Relaxed structures: Fm-3m NaF(100) on P63/mmc ScAl3C3(10-10)

5 cells of NaF(100) on 1 of ScAl3C3(10-10), with [011] along [1-210]; the film is strained by +4.0% and +3.9% in the plane and −1.2% along its normal. The learned potential PET-MAD placed the film on the substrate, for up to three pairs of terminations. DFT then relaxed up to 6 Å on each side of the interface, with the rest of the substrate held and the rest of the film rigid, and the same atoms of each slab alone.

The interface (48 Al, 48 C, 40 F, 40 Na and 16 Sc atoms), relaxed in r2SCAN+rVV10:
192
Lattice="3.3425 0 0 0 16.6908 0 0 0 56" pbc="T T F"
C 1.671 4.098 7.242
Al 1.671 6.034 7.386
Al 1.67 2.191 7.515
C 0.001 1.334 8.249
Al 3.342 4.218 8.17
C 0.001 6.771 8.151
Sc 1.669 8.31 9.149
Sc 1.671 16.645 9.22
Al 0.001 2.168 10.149
C 0 4.155 10.142
Al 0 6.168 10.108
C 3.341 9.579 10.069
Al 3.342 13.096 10.135
C 0 15.128 10.179
Al 1.669 10.506 10.819
C 1.671 12.545 10.906
C 1.671 1.36 11.068
Al 1.671 4.29 11.077
C 1.671 6.84 11.053
Al 1.671 14.624 11.222
Sc 0.001 8.402 11.991
Sc 0 0.036 12.109
C 1.671 9.923 12.932
Al 1.671 12.276 12.92
Al 1.671 2.175 12.988
C 1.671 4.175 12.998
Al 1.671 6.197 13.004
C 1.671 15.321 13.062
C 0 1.456 13.95
Al 0 4.173 13.95
C 0 6.889 13.95
Al 0 10.51 13.95
C 0 12.518 13.95
Al 0 14.526 13.95
Sc 1.671 0 14.915
Sc 1.671 8.345 14.915
Al 0 2.165 15.88
C 0 4.173 15.88
Al 0 6.181 15.88
C 0 9.801 15.88
Al 0 12.518 15.88
C 0 15.235 15.88
C 1.671 1.456 16.845
Al 1.671 4.173 16.845
C 1.671 6.889 16.845
Al 1.671 10.51 16.845
C 1.671 12.518 16.845
Al 1.671 14.526 16.845
Sc 0 0 17.809
Sc 0 8.345 17.809
Al 1.671 2.165 18.774
C 1.671 4.173 18.774
Al 1.671 6.181 18.774
C 1.671 9.801 18.774
Al 1.671 12.518 18.774
C 1.671 15.235 18.774
C 0 1.456 19.739
Al 0 4.173 19.739
C 0 6.889 19.739
Al 0 10.51 19.739
C 0 12.518 19.739
Al 0 14.526 19.739
Sc 1.671 0 20.704
Sc 1.671 8.345 20.704
Al 0 2.165 21.669
C 0 4.173 21.669
Al 0 6.181 21.669
C 0 9.801 21.669
Al 0 12.518 21.669
C 0 15.235 21.669
C 1.671 1.456 22.634
Al 1.671 4.173 22.634
C 1.671 6.889 22.634
Al 1.671 10.51 22.634
C 1.671 12.518 22.634
Al 1.671 14.526 22.634
Sc 0 0 23.599
Sc 0 8.345 23.599
Al 1.671 2.165 24.564
C 1.671 4.173 24.564
Al 1.671 6.181 24.564
C 1.671 9.801 24.564
Al 1.671 12.518 24.564
C 1.671 15.235 24.564
C 0 6.979 25.462
Al 0 10.521 25.528
C 0 12.519 25.513
Al 0 14.545 25.522
C 0 1.581 25.58
Al 0 3.923 25.581
Sc 1.671 8.389 26.413
Sc 1.671 0.069 26.536
Al 0 6.266 27.305
Al 0 12.599 27.434
C 0 9.725 27.453
C 0 15.214 27.456
C 0 4.193 27.589
Al 0 2.172 27.693
C 1.671 6.77 28.336
Al 1.671 4.727 28.379
Al 1.671 10.495 28.406
C 1.671 12.495 28.365
Al 1.671 14.531 28.406
C 1.671 1.263 28.462
Sc 0 8.308 29.295
Sc 0 16.647 29.359
C 1.671 9.633 30.302
Al 1.671 12.621 30.294
C 1.671 15.119 30.373
Al 3.342 10.5 31.117
Al 3.342 14.408 31.238
C 0 12.442 31.255
Na 1.67 2.561 32.846
Na 1.67 5.604 32.941
Na 1.67 8.577 32.868
F 3.342 10.125 32.937
Na 1.671 16.29 32.935
F 3.342 1.045 32.981
F 3.341 4.086 32.953
F 3.341 7.125 32.997
F 3.342 14.782 33.009
Na 1.671 12.254 33.084
Na 3.341 0.846 35.233
F 1.67 2.445 35.239
Na 3.341 4.056 35.213
Na 3.341 7.298 35.235
F 1.67 8.979 35.222
Na 3.341 10.572 35.236
F 1.67 12.382 35.216
Na 3.341 14.231 35.219
F 1.67 15.855 35.245
F 1.67 5.691 35.253
F 3.341 0.746 37.504
Na 1.67 2.416 37.49
F 3.341 4.062 37.504
Na 1.67 5.706 37.493
F 3.341 7.386 37.501
Na 1.67 9.024 37.492
F 3.341 10.716 37.477
Na 1.67 12.407 37.472
F 3.341 14.088 37.472
Na 1.67 15.791 37.491
Na 3.341 0.723 39.75
F 1.67 2.392 39.75
Na 3.341 4.061 39.75
F 1.67 5.731 39.75
Na 3.341 7.399 39.75
F 1.67 9.069 39.75
Na 3.341 10.738 39.75
F 1.67 12.407 39.75
Na 3.341 14.076 39.75
F 1.67 15.745 39.75
F 3.341 0.723 41.995
Na 1.67 2.392 41.995
F 3.341 4.061 41.995
Na 1.67 5.731 41.995
F 3.341 7.399 41.995
Na 1.67 9.069 41.995
F 3.341 10.738 41.995
Na 1.67 12.407 41.995
F 3.341 14.076 41.995
Na 1.67 15.745 41.995
Na 3.341 0.723 44.24
F 1.67 2.392 44.24
Na 3.341 4.061 44.24
F 1.67 5.731 44.24
Na 3.341 7.399 44.24
F 1.67 9.069 44.24
Na 3.341 10.738 44.24
F 1.67 12.407 44.24
Na 3.341 14.076 44.24
F 1.67 15.745 44.24
F 0.004 0.726 46.503
Na 1.676 2.396 46.505
F 0.004 4.064 46.503
Na 1.676 5.734 46.505
F 0.004 7.402 46.503
Na 1.676 9.072 46.505
F 0.004 10.741 46.503
Na 1.676 12.41 46.505
F 0.004 14.079 46.503
Na 1.676 15.748 46.505
Na 3.341 0.721 48.753
F 1.672 2.39 48.784
Na 3.341 4.059 48.753
F 1.672 5.729 48.784
Na 3.341 7.397 48.753
F 1.672 9.067 48.784
Na 3.341 10.735 48.753
F 1.672 12.405 48.784
Na 3.341 14.073 48.753
F 1.672 15.743 48.784

The strained slab of Fm-3m NaF(100) alone (40 F and 40 Na atoms), relaxed in r2SCAN+rVV10:
80
Lattice="3.3425 0 0 0 16.6908 0 0 0 30.24" pbc="T T F"
F 3.339 0.717 7.204
Na 1.667 2.386 7.235
F 0 4.054 7.206
Na 1.663 5.725 7.236
F 3.338 7.391 7.205
Na 1.666 9.062 7.234
F 3.341 10.729 7.199
Na 1.672 12.399 7.231
F 0.001 14.07 7.201
Na 1.665 15.738 7.236
Na 3.336 0.717 9.482
F 1.676 2.384 9.486
Na 0.001 4.051 9.48
F 1.673 5.726 9.485
Na 3.341 7.392 9.482
F 1.668 9.064 9.485
Na 3.34 10.73 9.481
F 1.671 12.4 9.483
Na 3.34 14.07 9.481
F 1.672 15.739 9.485
F 0.004 0.721 11.746
Na 1.675 2.388 11.747
F 0.002 4.057 11.745
Na 1.67 5.724 11.744
F 3.341 7.395 11.746
Na 1.669 9.06 11.745
F 0 10.734 11.744
Na 1.669 12.402 11.743
F 0.001 14.074 11.746
Na 1.667 15.741 11.746
Na 3.342 0.721 14.008
F 1.671 2.39 14.008
Na 3.342 4.059 14.008
F 1.671 5.729 14.008
Na 3.342 7.398 14.008
F 1.671 9.067 14.008
Na 3.342 10.736 14.008
F 1.671 12.405 14.008
Na 3.342 14.074 14.008
F 1.671 15.743 14.008
F 3.342 0.721 16.253
Na 1.671 2.39 16.253
F 3.342 4.059 16.253
Na 1.671 5.729 16.253
F 3.342 7.398 16.253
Na 1.671 9.067 16.253
F 3.342 10.736 16.253
Na 1.671 12.405 16.253
F 3.342 14.074 16.253
Na 1.671 15.743 16.253
Na 3.342 0.721 18.498
F 1.671 2.39 18.498
Na 3.342 4.059 18.498
F 1.671 5.729 18.498
Na 3.342 7.398 18.498
F 1.671 9.067 18.498
Na 3.342 10.736 18.498
F 1.671 12.405 18.498
Na 3.342 14.074 18.498
F 1.671 15.743 18.498
F 0.005 0.724 20.76
Na 1.677 2.394 20.763
F 0.005 4.062 20.76
Na 1.677 5.732 20.763
F 0.005 7.4 20.76
Na 1.677 9.07 20.763
F 0.005 10.739 20.76
Na 1.677 12.408 20.763
F 0.005 14.077 20.76
Na 1.677 15.746 20.763
Na 0 0.719 23.01
F 1.673 2.388 23.041
Na 0 4.057 23.01
F 1.673 5.727 23.041
Na 0 7.395 23.01
F 1.673 9.065 23.041
Na 0 10.733 23.01
F 1.673 12.403 23.041
Na 0 14.072 23.01
F 1.673 15.741 23.041
